Relaxed crystal structures

Cu6Al5 (Cmmm), relaxed in r2SCAN:
{"group": "Cmmm", "cell": {"a": 4.082, "b": 12.146, "c": 5.951}, "sites": [["Cu", "4k", 0, 0, 0.2689], ["Cu", "8n", 0, 0.3431, 0.2622], ["Al", "2b", 0.5, 0, 0], ["Al", "4i", 0, 0.1654, 0], ["Al", "4j", 0, 0.1694, 0.5]]}

SmCuAl (P-62m), relaxed in r2SCAN:
{"group": "P-62m", "cell": {"a": 7.132, "c": 4.044}, "sites": [["Sm", "3f", 0.416, 0, 0], ["Cu", "1a", 0, 0, 0], ["Cu", "2d", "1/3", "2/3", 0.5], ["Al", "3g", 0.7706, 0, 0.5]]}

Pr2Cu5Al5 (Pmmm), relaxed in r2SCAN:
{"group": "Pmmm", "cell": {"a": 4.007, "b": 5.299, "c": 9.573}, "sites": [["Pr", "1a", 0, 0, 0], ["Pr", "1g", 0, 0.5, 0.5], ["Cu", "1d", 0.5, 0, 0.5], ["Cu", "4v", 0.5, 0.2461, 0.2477], ["Al", "1f", 0.5, 0.5, 0], ["Al", "2q", 0, 0, 0.3321], ["Al", "2r", 0, 0.5, 0.1864]]}

ScCuAl (Amm2), relaxed in r2SCAN:
{"group": "Amm2", "cell": {"a": 8.316, "b": 5.242, "c": 8.915}, "sites": [["Sc", "4c", 0.1808, 0, 0], ["Sc", "4c", 0.3012, 0, 0.333], ["Cu", "2a", 0, 0, 0.4968], ["Cu", "2b", 0.5, 0, 0.8325], ["Cu", "4d", 0, 0.2415, 0.2534], ["Al", "4c", 0.2378, 0, 0.6711], ["Al", "4e", 0.5, 0.2437, 0.0769]]}

CeCu3Al2 (Cmmm), relaxed in r2SCAN:
{"group": "Cmmm", "cell": {"a": 5.309, "b": 8.848, "c": 4.165}, "sites": [["Ce", "2a", 0, 0, 0], ["Cu", "2c", 0.5, 0, 0.5], ["Cu", "4i", 0, 0.3383, 0], ["Al", "4f", 0.25, 0.25, 0.5]]}

YCu6Al6 (Immm), relaxed in r2SCAN:
{"group": "Immm", "cell": {"a": 5.001, "b": 8.54, "c": 8.684}, "sites": [["Y", "2a", 0, 0, 0], ["Cu", "4h", 0, 0.2694, 0.5], ["Cu", "8k", 0.25, 0.25, 0.25], ["Al", "4g", 0, 0.3461, 0], ["Al", "4i", 0, 0, 0.3493], ["Al", "4j", 0.5, 0, 0.2027]]}

NaCu4Al8 (I4/mmm), no spin, relaxed in r2SCAN:
{"group": "I4/mmm", "cell": {"a": 8.724, "c": 5.106}, "sites": [["Na", "2a", 0, 0, 0], ["Cu", "8f", 0.25, 0.25, 0.25], ["Al", "8i", 0.3458, 0, 0], ["Al", "8j", 0.2793, 0.5, 0]]}
